Relaxed structures from a DFT study of these cases:
- an O vacancy with added H near the interface of amorphous SiO2 on amorphous InGaZnO4 (model 2)
- an O vacancy near the interface of amorphous SiO2 on amorphous InGaZnO4 (model 2)

They can include metastable forms and reference structures, such as a clean host or a free molecule. Learned potentials proposed many of the starting structures, and made any amorphous part.

A periodic cell (Ga20HIn20O149Si35Zn20, net moment 1 μB), relaxed in r2SCAN:
245
Lattice="11 0 0 0 11 0 0 0 26.7144" pbc="T T T"
In 0.009 9.056 0.037
In 8.456 5.857 0.124
O 3.522 9.081 0.099
Zn 9.046 1.187 0.236
O 7.01 1.507 0.172
Zn 10.757 3.539 0.622
O 7.25 4.018 0.57
O 6.716 6.961 0.714
O 6.818 9.533 0.895
Zn 5.923 0.224 0.987
O 9.766 10.562 0.978
Ga 2.562 10.534 1.077
Zn 2.694 7.585 1.223
O 9.736 7.808 1.245
O 3.988 6.265 1.677
O 4.249 0.054 1.773
O 9.569 2.426 1.784
Zn 2.377 2.559 1.754
O 1.467 9.188 1.796
O 1.052 4.08 2.024
O 1.644 0.852 2.137
O 9.123 5.353 2.101
In 8.512 9.26 2.253
Zn 10.586 0.747 2.448
Zn 10.735 6.603 2.353
In 7.938 3.473 2.595
In 5.76 6.682 2.573
O 1.523 6.854 2.931
O 3.562 3.339 2.986
In 2.874 5.265 3.176
O 6.648 2.03 3.362
O 7.509 7.675 3.432
Ga 4.614 10.283 3.446
O 8.982 10.849 3.534
O 6.797 5.107 3.649
Ga 1.673 8.608 3.622
O 3.582 8.774 3.683
O 6.415 10.224 3.748
In 0.108 3.622 3.822
Ga 8.534 6.02 3.841
Zn 4.869 2.422 4.022
Zn 1.97 0.818 4.219
O 0.223 1.643 4.255
Ga 7.409 0.706 4.437
O 9.189 4.105 4.404
O 4.493 6.285 4.399
O 10.107 6.801 4.402
O 3.908 0.648 4.465
O 0.97 10.024 4.612
O 1.602 4.66 5.077
Zn 6.941 8.72 5.099
Zn 10.121 0.11 5.151
Ga 5.776 5.198 5.339
Ga 3.78 7.751 5.421
O 1.856 7.794 5.539
O 4.626 3.672 5.612
O 8.684 1.393 5.658
O 5.068 9.06 5.958
Ga 2.828 3.616 6.097
In 0.269 6.369 6.107
O 6.733 6.827 6.128
O 8.376 9.598 6.081
O 6.216 1.005 6.232
O 2.473 1.791 6.283
In 9.079 3.318 6.431
O 7.065 4.297 6.42
In 4.33 0.132 6.507
Ga 1.16 9.468 6.453
O 0.027 10.942 6.927
O 4.088 6.676 6.981
O 9.584 5.373 7.077
Zn 7.904 0.468 7.293
Zn 6.178 2.74 7.261
O 10.996 3.004 7.287
Ga 7.801 5.873 7.309
O 2.737 9.917 7.275
Ga 0.968 1.44 7.352
Zn 5.617 7.822 7.48
O 10.94 8.319 7.466
Ga 9.149 8.9 7.55
O 2.788 4.13 7.89
O 8.06 2.365 8.128
O 1.194 6.17 8.148
Ga 3.09 6.024 8.329
Zn 0.748 4.287 8.472
O 8.353 7.485 8.466
O 4.499 0.614 8.618
O 8.468 10.2 8.751
Zn 3.417 2.513 8.911
O 1.738 1.445 9.038
O 5.412 3.055 9.023
O 7.198 5.355 9.029
O 5.478 8.704 9.115
Ga 0.74 7.782 9.25
In 3.601 9.741 9.18
O 2.679 7.771 9.571
Ga 8.621 2.747 9.82
O 4.251 5.749 9.764
Ga 8.772 6.127 9.829
Ga 5.72 4.651 9.878
O 9.991 1.539 10.018
Zn 9.98 10.598 9.967
O 0.581 9.507 10.063
In 7.246 8.941 10.157
Ga 0.707 2.021 10.431
O 1.133 3.869 10.427
O 9.34 4.396 10.352
O 10.534 6.882 10.399
In 5.262 1.289 10.517
O 3.702 2.676 10.963
O 7.394 2.084 11.109
Ga 3.752 7.059 11.089
O 3.564 10.67 11.09
O 8.024 7.125 11.234
O 6.214 10.502 11.321
Zn 10.896 5.054 11.394
O 8.911 9.719 11.477
Ga 2.726 4.015 11.649
O 6.016 4.709 11.71
In 1.63 10.121 11.792
O 0.736 1.008 11.941
O 5.345 7.68 11.948
O 2.842 5.781 12.067
In 7.817 0.374 12.327
In 9.743 7.897 12.344
O 2.808 8.407 12.337
In 4.645 9.575 12.59
Zn 6.795 3.273 12.682
In 6.796 6.321 12.743
O 10.97 6.099 13.023
O 1.7 3.577 13.083
Zn 1.745 7.035 13.175
O 6.132 1.654 13.409
O 0.283 8.979 13.377
O 7.903 4.496 13.799
In 0.981 1.774 13.857
O 8.24 7.405 13.928
O 10.201 3.087 14.028
O 1.962 10.862 13.97
O 8.33 10.985 14.2
O 5.044 10.477 14.334
H 5.477 6.338 14.451
In 0.736 4.729 14.556
Si 0.865 9.877 14.622
Si 5.32 1.012 14.672
Si 8.955 3.769 14.795
O 3.916 1.851 14.899
O 1.802 6.45 15.182
O 10.761 10.941 15.208
O 3.851 8.026 15.374
Si 8.066 7.839 15.485
Si 9.175 10.595 15.466
O 1.58 3.007 15.571
Si 5.241 7.266 15.629
O 6.5 8.26 15.677
O 8.15 2.806 15.787
O 9.851 4.828 15.823
O 1.417 8.97 15.826
O 9.114 9.009 15.806
Si 3.124 2.725 16.001
Si 2.384 7.698 16.04
O 6.142 1.171 16.086
O 3.965 4.105 16.202
O 8.288 6.676 16.589
Si 7.571 1.595 16.697
O 8.649 0.395 16.755
O 5.147 6.327 16.919
Si 9.312 5.598 17.204
O 2.975 1.93 17.391
Si 4.713 4.852 17.42
O 2.607 7.519 17.616
O 6.047 4.128 17.892
O 10.47 6.296 18.085
O 7.511 2.096 18.232
O 8.598 4.532 18.151
O 0.665 0.826 18.327
Si 1.969 1.797 18.635
Si 7.36 3.634 18.676
O 3.707 4.902 18.663
O 1.401 3.217 19.17
Si 2.582 7.945 19.182
O 9.882 9.79 19.242
O 2.996 9.481 19.432
Si 10.837 0.094 19.53
Si 10.835 6.592 19.667
O 1.106 7.575 19.703
O 2.921 1.115 19.754
O 3.619 7.082 20.05
Si 3.803 5.49 20.172
O 9.9 1.173 20.315
O 7.29 3.774 20.266
O 0.122 5.165 20.395
O 9.682 7.452 20.427
Si 2.588 10.692 20.44
Si 1.252 4 20.588
Si 9.295 9.023 20.595
O 0.99 10.613 20.576
O 5.241 5.288 20.811
O 2.633 4.749 20.994
O 7.705 9.091 20.951
Si 6.434 4.441 21.465
O 0.974 2.876 21.719
Si 9.395 0.631 21.771
O 9.845 10.022 21.806
O 7.774 0.58 21.872
O 3.248 10.682 21.885
Si 7.242 10.057 22.206
O 5.772 3.24 22.304
O 7.317 5.45 22.325
O 5.651 9.921 22.291
O 10.051 1.552 22.914
Si 4.398 10.644 23.001
Si 0.481 2.294 23.147
O 8.784 7.441 23.345
O 9.64 5.039 23.4
O 4.906 1.084 23.524
Si 8.269 5.908 23.549
Si 5.285 2.637 23.695
O 7.861 9.784 23.685
O 1.395 1.249 24.008
O 3.923 3.367 24.233
O 0.5 3.518 24.18
O 0.967 6.032 24.279
O 3.803 9.844 24.257
Si 8.877 8.705 24.361
Si 10.8 4.923 24.495
O 6.458 2.896 24.791
O 3.272 7.306 24.823
O 10.328 9.183 24.802
O 7.603 5.679 24.97
Si 4.004 8.667 25.336
Si 2.072 6.383 25.409
O 5.603 8.416 25.421
Si 1.207 1.288 25.64
Si 3.455 3.537 25.767
O 8.169 8.252 25.773
O 10.265 4.925 26.045
O 2.73 4.963 25.963
O 10.789 1.866 26.165
O 1.531 10.826 26.242
O 2.382 2.363 26.271
Si 6.382 2.97 26.417
Si 6.748 8.312 26.53
O 1.319 7.185 26.589
O 4.764 3.208 26.711

A periodic cell (Ga20HIn20O149Si35Zn20, charge -1), relaxed in r2SCAN:
245
Lattice="11 0 0 0 11 0 0 0 26.7144" pbc="T T T"
O 6.966 1.431 0.142
In 8.387 5.763 0.087
In 10.986 9.028 0.076
O 3.507 9.074 0.134
Zn 9.011 1.141 0.226
O 7.227 3.936 0.525
Zn 10.705 3.5 0.62
O 6.707 6.908 0.732
O 6.804 9.485 0.915
Zn 5.904 0.178 1.05
O 9.737 10.538 0.999
Ga 2.527 10.532 1.108
Zn 2.662 7.58 1.248
O 9.722 7.801 1.299
Zn 2.323 2.547 1.745
O 3.956 6.253 1.681
O 4.214 0.039 1.812
O 9.505 2.39 1.765
O 1.429 9.179 1.811
O 0.988 4.065 2.023
O 9.056 5.31 2.084
O 1.607 0.846 2.166
In 8.483 9.218 2.286
Zn 10.69 6.54 2.36
Zn 10.539 0.728 2.459
In 7.872 3.418 2.589
In 5.72 6.653 2.59
O 3.543 3.342 2.925
O 1.481 6.833 2.921
In 2.834 5.249 3.188
O 6.571 1.976 3.349
O 7.461 7.627 3.463
Ga 4.534 10.254 3.485
O 8.905 10.818 3.547
O 6.733 5.056 3.641
Ga 1.588 8.582 3.645
O 3.492 8.754 3.711
In 0.046 3.618 3.821
Ga 8.479 5.959 3.841
O 6.339 10.177 3.758
Zn 4.785 2.392 4.017
O 0.126 1.636 4.238
Zn 1.883 0.823 4.305
O 9.115 4.049 4.395
O 4.429 6.263 4.401
O 10.069 6.704 4.401
O 3.834 0.624 4.506
Ga 7.324 0.663 4.46
O 0.875 10.007 4.62
O 1.528 4.642 5.07
Zn 6.865 8.666 5.131
Zn 10.047 0.084 5.161
Ga 5.704 5.141 5.339
Ga 3.679 7.713 5.443
O 1.746 7.767 5.538
O 4.524 3.647 5.575
O 8.613 1.356 5.659
O 5.002 9 5.954
Ga 2.733 3.614 6.138
O 6.618 6.734 6.142
O 8.302 9.54 6.103
O 6.168 0.94 6.217
In 0.2 6.328 6.155
O 2.299 1.804 6.26
In 9.017 3.265 6.441
O 7.006 4.22 6.402
In 4.297 0.044 6.52
Ga 1.041 9.465 6.476
O 10.951 10.967 6.929
O 3.93 6.648 6.987
O 9.505 5.327 7.064
O 2.658 9.868 7.24
Zn 7.87 0.388 7.314
Zn 6.15 2.663 7.25
Ga 7.718 5.808 7.337
Ga 0.847 1.482 7.422
O 10.865 3.035 7.458
Zn 5.507 7.727 7.503
O 10.82 8.296 7.452
Ga 8.992 8.821 7.621
O 2.763 4.101 7.901
O 8.034 2.268 8.139
O 1.022 6.062 8.204
Ga 2.939 5.95 8.346
O 8.153 7.396 8.436
O 4.389 0.598 8.575
Zn 0.097 4.424 8.824
O 8.329 10.127 8.79
Zn 3.313 2.479 8.859
O 5.364 3.021 8.957
O 7.213 5.189 9.042
O 5.367 8.744 9.042
O 1.642 1.404 9.08
In 3.473 9.716 9.17
Ga 0.597 7.776 9.257
O 2.53 7.728 9.501
O 4.23 5.798 9.705
Ga 8.594 2.648 9.834
Ga 5.645 4.611 9.845
Ga 8.669 6.114 9.901
O 0.464 9.547 10.016
Zn 9.764 10.494 10.059
O 9.942 1.435 10.183
O 9.464 4.329 10.206
O 10.285 7.017 10.291
In 5.248 1.317 10.431
In 6.931 8.806 10.387
Ga 0.674 1.92 10.537
O 3.653 2.623 10.826
O 0.987 3.766 10.785
Ga 3.658 7.075 11.049
O 3.413 10.598 11.043
O 7.342 2.052 11.089
O 7.839 6.99 11.325
O 6.025 10.57 11.319
O 8.654 9.628 11.537
O 5.982 4.631 11.63
Ga 2.687 3.889 11.655
O 5.28 7.831 11.8
In 1.503 10.056 11.759
Zn 10.56 4.638 11.973
O 0.917 1.079 12.131
O 2.88 5.689 12.052
O 2.683 8.249 12.245
In 7.596 0.313 12.44
In 9.584 7.86 12.391
Zn 6.938 3.334 12.657
In 4.347 9.619 12.708
In 6.53 6.28 12.902
O 10.805 6.265 12.929
Zn 1.584 6.867 13.212
O 0.215 9.094 13.28
O 2.612 3.51 13.438
O 6.187 1.767 13.452
O 10.358 3.376 13.626
O 8.11 4.647 13.574
O 2.401 10.428 13.82
In 1.068 2.116 13.911
O 8.853 0.496 13.963
In 4.036 5.074 14.015
O 7.992 7.58 14
O 5.511 10.429 14.191
H 5.321 7.598 14.388
Si 1.078 9.812 14.491
Si 9.214 4.019 14.613
Si 5.57 0.957 14.725
O 0.163 0.063 15.044
O 2.6 6.645 14.97
O 4.138 1.572 15.176
Si 9.537 10.864 15.241
O 8.378 2.949 15.51
Si 8.152 8.099 15.533
O 9.221 9.303 15.504
O 1.332 8.816 15.733
O 1.675 2.511 15.778
O 9.927 4.968 15.755
Si 5.311 7.821 15.837
O 6.553 1.105 16.017
Si 3.221 2.498 16.125
O 3.972 4.012 16.14
Si 2.557 7.823 16.088
O 3.971 8.67 16.1
O 6.706 8.537 16.175
Si 7.941 1.764 16.514
O 9.118 0.661 16.58
O 5.139 6.356 16.575
O 8.649 7.009 16.603
Si 9.49 5.743 17.114
Si 4.771 4.922 17.254
O 2.414 7.42 17.648
O 3.254 1.98 17.654
O 6.124 4.214 17.709
O 7.798 2.3 18.032
O 8.609 4.817 18.098
O 10.661 6.286 18.104
O 0.8 0.801 18.37
Si 7.455 3.79 18.523
O 3.819 4.998 18.54
Si 2.08 1.791 18.734
O 1.443 3.203 19.207
Si 2.556 7.94 19.171
O 9.916 9.791 19.227
O 2.96 9.493 19.366
Si 10.893 0.082 19.52
Si 10.891 6.585 19.689
O 2.932 1.107 19.941
O 1.153 7.573 19.868
O 3.69 7.131 19.977
O 7.282 3.795 20.125
Si 3.874 5.539 20.066
O 9.944 1.161 20.297
O 9.694 7.442 20.402
O 0.154 5.162 20.451
Si 2.583 10.626 20.474
Si 1.312 4.025 20.593
Si 9.323 9.013 20.57
O 0.985 10.567 20.616
O 5.295 5.334 20.744
O 2.713 4.787 20.897
O 7.731 9.088 20.94
Si 6.474 4.449 21.364
Si 9.434 0.622 21.75
O 1.067 2.926 21.765
O 9.854 10.008 21.802
O 7.813 0.574 21.884
O 3.24 10.453 21.913
O 5.797 3.28 22.25
O 7.384 5.426 22.24
Si 7.286 10.045 22.207
O 5.696 9.907 22.315
O 10.095 1.561 22.88
Si 4.413 10.607 22.99
Si 0.519 2.301 23.146
O 4.842 1.114 23.368
O 9.646 4.995 23.402
O 8.801 7.402 23.356
Si 8.274 5.867 23.511
Si 5.268 2.642 23.613
O 7.888 9.754 23.693
O 1.405 1.234 24.013
O 3.918 3.37 24.195
O 0.51 3.498 24.218
O 0.949 6.023 24.292
O 3.883 9.901 24.332
Si 8.88 8.661 24.377
Si 10.796 4.901 24.506
O 6.432 2.818 24.743
O 3.228 7.349 24.818
O 10.324 9.141 24.839
O 7.564 5.623 24.912
Si 2.061 6.387 25.41
Si 3.998 8.675 25.369
O 5.583 8.352 25.458
Si 1.194 1.277 25.641
Si 3.444 3.527 25.732
O 8.156 8.192 25.78
O 2.749 4.969 25.937
O 10.237 4.904 26.049
O 10.764 1.833 26.165
O 2.355 2.374 26.26
O 1.525 10.822 26.258
Si 6.353 2.893 26.368
O 1.303 7.162 26.605
Si 6.741 8.263 26.551
O 4.748 3.168 26.669

A periodic cell (Ga20HIn20O149Si35Zn20, net moment 1 μB), relaxed in r2SCAN:
245
Lattice="11 0 0 0 11 0 0 0 26.7144" pbc="T T T"
O 6.982 1.438 0.149
In 8.393 5.768 0.088
In 10.995 9.035 0.082
Zn 9.023 1.159 0.237
O 3.527 9.057 0.157
O 7.247 3.938 0.528
Zn 10.726 3.514 0.62
O 6.707 6.898 0.745
O 6.804 9.478 0.912
Zn 5.898 0.165 0.992
O 9.744 10.55 1
Ga 2.545 10.524 1.113
Zn 2.663 7.566 1.245
O 9.736 7.82 1.316
Zn 2.349 2.553 1.734
O 3.957 6.245 1.692
O 4.229 0.053 1.8
O 9.533 2.41 1.789
O 1.445 9.178 1.82
O 1.012 4.075 2.023
O 9.069 5.328 2.095
O 1.622 0.851 2.164
In 8.49 9.237 2.282
Zn 10.7 6.558 2.368
Zn 10.56 0.734 2.453
In 7.888 3.439 2.59
In 5.719 6.663 2.596
O 1.486 6.836 2.943
O 3.533 3.333 2.964
In 2.835 5.248 3.193
O 6.594 2.005 3.365
O 7.464 7.645 3.461
Ga 4.559 10.27 3.471
O 8.929 10.836 3.544
O 6.745 5.071 3.648
Ga 1.622 8.589 3.646
O 3.529 8.764 3.717
In 0.052 3.616 3.804
Ga 8.485 5.986 3.842
O 6.359 10.196 3.766
Zn 4.812 2.405 4.025
Zn 1.911 0.831 4.268
O 0.157 1.644 4.255
Ga 7.354 0.679 4.44
O 9.136 4.074 4.41
O 4.433 6.266 4.415
O 10.064 6.735 4.429
O 3.852 0.636 4.494
O 0.908 10.018 4.618
O 1.533 4.644 5.083
Zn 6.872 8.685 5.122
Zn 10.073 0.106 5.156
Ga 5.718 5.153 5.337
Ga 3.712 7.724 5.455
O 1.784 7.779 5.547
O 4.553 3.652 5.6
O 8.625 1.368 5.657
O 5.022 9.021 5.981
Ga 2.753 3.621 6.138
In 0.232 6.327 6.135
O 6.639 6.752 6.128
O 8.306 9.585 6.083
O 6.165 0.977 6.235
O 2.353 1.803 6.288
In 9.029 3.273 6.434
O 7.024 4.241 6.414
In 4.292 0.084 6.513
Ga 1.082 9.482 6.46
O 10.97 10.971 6.932
O 3.973 6.666 7.017
O 9.531 5.328 7.125
Zn 7.853 0.417 7.287
Zn 6.135 2.702 7.271
Ga 7.724 5.816 7.322
O 2.681 9.892 7.258
Ga 0.875 1.487 7.411
O 10.882 3.031 7.438
O 10.861 8.318 7.433
Zn 5.548 7.75 7.506
Ga 9.05 8.853 7.555
O 2.788 4.111 7.904
O 8.022 2.295 8.138
O 1.057 6.091 8.185
Ga 2.963 5.958 8.351
O 8.196 7.437 8.366
O 4.41 0.619 8.59
Zn 0.077 4.462 8.753
O 8.373 10.148 8.762
Zn 3.326 2.493 8.861
O 5.392 3.061 9.014
O 1.647 1.414 9.087
O 7.171 5.28 9.062
O 5.401 8.717 9.09
Ga 0.653 7.813 9.216
In 3.524 9.716 9.17
O 2.565 7.752 9.519
Ga 8.556 2.721 9.826
O 4.174 5.772 9.782
Ga 8.711 6.189 9.811
Ga 5.642 4.656 9.904
O 0.506 9.581 10.002
Zn 9.846 10.579 9.993
O 9.907 1.51 10.168
O 9.435 4.399 10.18
O 10.332 7.069 10.246
In 7.082 8.991 10.235
In 5.238 1.328 10.447
Ga 0.647 1.96 10.505
O 0.954 3.809 10.716
O 3.658 2.653 10.846
O 7.315 2.172 11.121
Ga 3.66 7.068 11.111
O 3.494 10.601 11.059
O 7.888 7.168 11.174
O 6.105 10.608 11.306
O 8.752 9.759 11.501
Ga 2.631 3.91 11.595
O 5.923 4.779 11.736
In 1.555 10.11 11.728
Zn 10.534 4.675 11.915
O 5.241 7.792 11.958
O 0.86 1.081 12.089
O 2.849 5.684 12.128
O 2.663 8.264 12.245
In 9.664 7.973 12.261
In 7.654 0.413 12.417
Zn 6.823 3.395 12.707
In 6.723 6.443 12.743
In 4.374 9.622 12.753
O 10.73 6.296 12.877
Zn 1.476 6.958 13.148
O 2.348 3.447 13.345
O 0.278 9.087 13.287
O 6.191 1.788 13.492
O 10.217 3.441 13.573
O 7.969 4.774 13.612
O 2.45 10.464 13.785
O 8.993 0.669 13.869
In 0.852 2.089 13.897
O 8.104 7.665 13.876
In 3.536 4.944 14.168
O 5.584 10.428 14.198
H 5.599 6.744 14.447
Si 1.144 9.836 14.471
Si 9.102 4.087 14.589
Si 5.6 0.944 14.759
O 0.204 0.07 15.015
O 2.271 6.482 15.021
O 4.146 1.515 15.208
Si 9.564 10.975 15.174
O 8.228 3.011 15.437
Si 8.202 8.143 15.423
O 9.099 9.465 15.424
O 4.06 8.298 15.618
O 1.629 2.435 15.723
O 1.446 8.868 15.724
O 9.852 4.946 15.766
Si 5.399 7.424 15.773
Si 2.557 7.738 16.012
O 6.685 8.327 16.025
O 6.586 1.088 16.057
Si 3.147 2.361 16.145
O 3.845 3.912 16.209
O 9.201 0.804 16.502
Si 7.956 1.829 16.501
O 8.869 7.164 16.495
O 5.157 6.156 16.746
Si 9.412 5.78 17.088
Si 4.659 4.737 17.376
O 2.614 7.497 17.6
O 3.163 1.846 17.665
O 5.921 3.91 17.872
O 8.261 5.024 17.934
O 7.935 2.384 18.016
O 10.573 6.136 18.156
O 0.742 0.759 18.418
Si 7.395 3.805 18.535
O 3.667 4.931 18.607
Si 2.02 1.738 18.791
O 1.431 3.175 19.244
Si 2.592 7.923 19.165
O 9.86 9.756 19.27
O 2.995 9.465 19.416
Si 10.857 0.025 19.573
Si 10.876 6.536 19.706
O 1.137 7.538 19.724
O 2.878 1.073 19.999
O 3.652 7.074 20.028
O 7.367 3.834 20.144
Si 3.828 5.482 20.13
O 9.939 1.119 20.363
O 9.711 7.407 20.444
O 0.173 5.145 20.504
Si 2.563 10.581 20.524
Si 1.301 3.981 20.646
Si 9.301 8.969 20.624
O 0.966 10.467 20.63
O 5.293 5.268 20.698
O 2.704 4.723 20.999
O 7.711 9.03 20.991
Si 6.496 4.448 21.37
Si 9.412 0.58 21.808
O 1.02 2.865 21.784
O 7.789 0.53 21.91
O 9.835 9.965 21.851
O 3.207 10.43 21.969
O 5.837 3.267 22.249
O 7.358 5.463 22.249
Si 7.256 10.005 22.242
O 5.666 9.875 22.334
O 10.064 1.518 22.945
Si 4.403 10.602 23.019
Si 0.487 2.269 23.182
O 4.851 1.112 23.359
O 9.63 4.983 23.404
O 8.819 7.398 23.374
Si 8.268 5.87 23.521
Si 5.288 2.636 23.612
O 7.855 9.728 23.732
O 1.401 1.22 24.036
O 3.939 3.369 24.191
O 0.494 3.488 24.228
O 0.944 6.016 24.289
Si 8.88 8.655 24.398
O 3.895 9.922 24.383
Si 10.787 4.897 24.504
O 6.448 2.81 24.746
O 3.219 7.358 24.816
O 7.555 5.62 24.919
O 10.318 9.159 24.853
Si 2.057 6.385 25.405
Si 4.005 8.667 25.385
O 5.588 8.329 25.461
Si 1.21 1.272 25.663
Si 3.46 3.531 25.727
O 8.167 8.164 25.802
O 2.755 4.969 25.927
O 10.236 4.909 26.051
O 10.787 1.837 26.194
O 2.379 2.371 26.265
O 1.538 10.814 26.271
Si 6.368 2.9 26.369
O 1.301 7.157 26.607
Si 6.743 8.247 26.557
O 4.764 3.181 26.671

A periodic cell (Ga20HIn20O149Si35Zn20, charge -1), relaxed in r2SCAN:
245
Lattice="11 0 0 0 11 0 0 0 26.7144" pbc="T T T"
In 10.989 9.023 0.035
In 8.441 5.845 0.137
O 3.494 9.049 0.094
Zn 9.023 1.149 0.232
O 6.99 1.478 0.16
Zn 10.727 3.506 0.629
O 7.226 3.996 0.562
O 6.692 6.946 0.706
O 6.803 9.522 0.893
O 9.748 10.523 0.971
Zn 5.927 0.226 1.058
Ga 2.54 10.505 1.079
Zn 2.667 7.554 1.229
O 9.708 7.761 1.223
O 3.966 6.235 1.668
O 4.226 0.019 1.776
O 9.532 2.386 1.765
Zn 2.346 2.526 1.773
O 1.439 9.158 1.788
O 1.023 4.041 2.025
O 1.617 0.819 2.13
O 9.099 5.316 2.099
In 8.494 9.223 2.254
Zn 10.706 6.57 2.361
Zn 10.557 0.721 2.452
In 7.912 3.438 2.593
In 5.735 6.656 2.572
O 3.571 3.322 2.948
O 1.502 6.825 2.917
In 2.857 5.235 3.179
O 6.616 1.977 3.326
O 7.489 7.641 3.425
Ga 4.584 10.246 3.452
O 8.956 10.821 3.525
O 6.767 5.073 3.642
Ga 1.645 8.575 3.623
O 3.555 8.738 3.671
O 6.39 10.191 3.734
In 0.091 3.603 3.844
Ga 8.507 5.982 3.847
Zn 4.843 2.389 4.015
Zn 1.939 0.788 4.233
O 0.192 1.614 4.241
Ga 7.378 0.675 4.438
O 9.154 4.073 4.397
O 4.468 6.257 4.396
O 10.085 6.769 4.39
O 3.882 0.618 4.461
O 0.94 9.995 4.606
O 1.597 4.634 5.067
Zn 6.92 8.688 5.097
Zn 10.088 0.076 5.151
Ga 5.75 5.168 5.337
Ga 3.755 7.721 5.423
O 1.834 7.768 5.528
O 8.66 1.37 5.649
O 4.603 3.638 5.601
O 5.045 9.033 5.946
Ga 2.808 3.586 6.101
In 0.243 6.345 6.11
O 6.708 6.801 6.119
O 8.361 9.572 6.065
O 6.196 0.977 6.214
O 2.44 1.761 6.268
In 9.054 3.293 6.434
O 7.037 4.271 6.419
In 4.307 0.105 6.508
Ga 1.135 9.442 6.452
O 0.003 10.918 6.923
O 4.067 6.648 6.983
O 9.554 5.347 7.069
Zn 7.882 0.449 7.292
Zn 6.152 2.712 7.258
O 10.98 2.985 7.275
Ga 7.773 5.851 7.308
O 2.715 9.884 7.27
Ga 0.943 1.416 7.354
Zn 5.594 7.8 7.481
O 10.918 8.292 7.457
Ga 9.128 8.877 7.542
O 2.769 4.102 7.891
O 8.036 2.34 8.126
O 1.172 6.144 8.148
Ga 3.069 5.999 8.336
Zn 0.726 4.262 8.474
O 8.33 7.462 8.456
O 4.48 0.588 8.612
O 8.45 10.181 8.741
Zn 3.404 2.488 8.916
O 1.724 1.421 9.034
O 5.393 3.03 9.02
O 7.168 5.339 9.029
O 5.453 8.684 9.115
In 3.572 9.718 9.185
Ga 0.721 7.759 9.25
O 2.659 7.739 9.577
Ga 8.605 2.721 9.821
O 4.223 5.715 9.777
Ga 8.745 6.109 9.828
Ga 5.698 4.623 9.882
O 9.985 1.52 9.991
Zn 9.966 10.577 9.958
O 0.574 9.49 10.051
In 7.228 8.928 10.153
O 9.316 4.377 10.346
Ga 0.695 1.997 10.429
O 1.114 3.847 10.432
O 10.511 6.862 10.399
In 5.247 1.26 10.52
O 3.68 2.654 10.965
O 7.391 2.057 11.12
Ga 3.727 7.037 11.098
O 3.546 10.654 11.097
O 7.999 7.107 11.235
O 6.207 10.474 11.34
Zn 10.872 5.041 11.382
O 8.913 9.702 11.477
Ga 2.71 4 11.646
O 5.996 4.677 11.716
In 1.609 10.098 11.794
O 0.711 0.984 11.942
O 5.314 7.646 11.971
O 2.812 5.765 12.079
In 7.822 0.347 12.342
In 9.719 7.878 12.345
O 2.786 8.394 12.35
In 4.635 9.556 12.591
Zn 6.785 3.242 12.677
In 6.774 6.295 12.74
O 10.944 6.071 13.026
O 1.703 3.552 13.095
Zn 1.708 7.028 13.175
O 6.133 1.63 13.436
O 0.268 8.944 13.403
O 7.878 4.456 13.824
In 0.964 1.759 13.852
O 8.216 7.366 13.947
O 10.183 3.053 14.031
O 1.92 10.855 14
O 8.252 10.859 14.228
O 4.994 10.461 14.35
In 0.72 4.712 14.544
H 5.429 6.304 14.485
Si 0.829 9.857 14.642
Si 5.297 0.99 14.68
Si 8.938 3.728 14.804
O 3.897 1.845 14.9
O 1.772 6.439 15.194
O 10.702 10.895 15.226
O 3.824 8.017 15.407
Si 8.036 7.788 15.503
Si 9.126 10.525 15.491
O 1.557 2.997 15.585
Si 5.207 7.241 15.649
O 6.475 8.225 15.701
O 8.153 2.753 15.804
O 9.834 4.787 15.835
O 9.09 8.944 15.864
O 1.391 8.962 15.855
Si 3.101 2.713 15.999
O 6.106 1.151 16.105
Si 2.352 7.683 16.051
O 3.945 4.09 16.214
O 8.243 6.614 16.604
Si 7.543 1.554 16.708
O 8.6 0.337 16.776
O 5.107 6.319 16.956
Si 9.29 5.554 17.209
O 2.959 1.91 17.391
Si 4.697 4.831 17.43
O 2.565 7.485 17.631
O 6.046 4.117 17.881
O 10.444 6.27 18.088
O 7.48 2.062 18.243
O 8.6 4.484 18.173
O 0.645 0.801 18.324
Si 1.95 1.773 18.628
Si 7.343 3.604 18.677
O 3.703 4.853 18.686
O 1.379 3.191 19.169
Si 2.551 7.913 19.19
O 9.865 9.761 19.239
O 2.97 9.449 19.442
Si 10.816 0.069 19.525
O 2.9 1.088 19.749
Si 10.806 6.563 19.668
O 1.077 7.547 19.723
O 3.59 7.049 20.056
Si 3.779 5.459 20.187
O 9.874 1.146 20.307
O 7.256 3.752 20.267
O 0.094 5.134 20.396
O 9.651 7.424 20.426
Si 2.565 10.669 20.44
Si 1.224 3.97 20.588
Si 9.271 8.996 20.589
O 0.966 10.594 20.577
O 5.211 5.269 20.843
O 7.68 9.068 20.941
O 2.603 4.72 21.002
Si 6.409 4.411 21.475
O 0.945 2.839 21.712
Si 9.368 0.605 21.763
O 9.82 9.998 21.799
O 7.747 0.555 21.857
O 3.227 10.666 21.883
Si 7.217 10.033 22.199
O 5.749 3.2 22.3
O 7.299 5.412 22.335
O 5.626 9.893 22.284
O 10.021 1.527 22.906
Si 4.375 10.615 23.002
Si 0.454 2.263 23.145
O 8.75 7.422 23.335
O 9.627 5.026 23.397
O 4.891 1.05 23.529
Si 8.252 5.885 23.554
Si 5.265 2.605 23.698
O 7.843 9.767 23.673
O 1.367 1.215 23.999
O 3.902 3.335 24.226
O 0.476 3.491 24.169
O 3.773 9.808 24.246
O 0.956 6 24.272
Si 8.853 8.684 24.357
Si 10.784 4.897 24.496
O 6.442 2.874 24.785
O 3.261 7.272 24.816
O 10.309 9.15 24.791
O 7.594 5.659 24.975
Si 3.983 8.638 25.336
Si 2.059 6.352 25.405
O 5.583 8.403 25.415
Si 1.185 1.257 25.636
Si 3.433 3.501 25.765
O 8.141 8.242 25.764
O 2.713 4.931 25.955
O 10.248 4.895 26.041
O 10.765 1.835 26.15
O 1.513 10.794 26.233
O 2.36 2.33 26.256
Si 6.365 2.943 26.413
Si 6.725 8.302 26.532
O 1.302 7.157 26.578
O 4.746 3.174 26.699
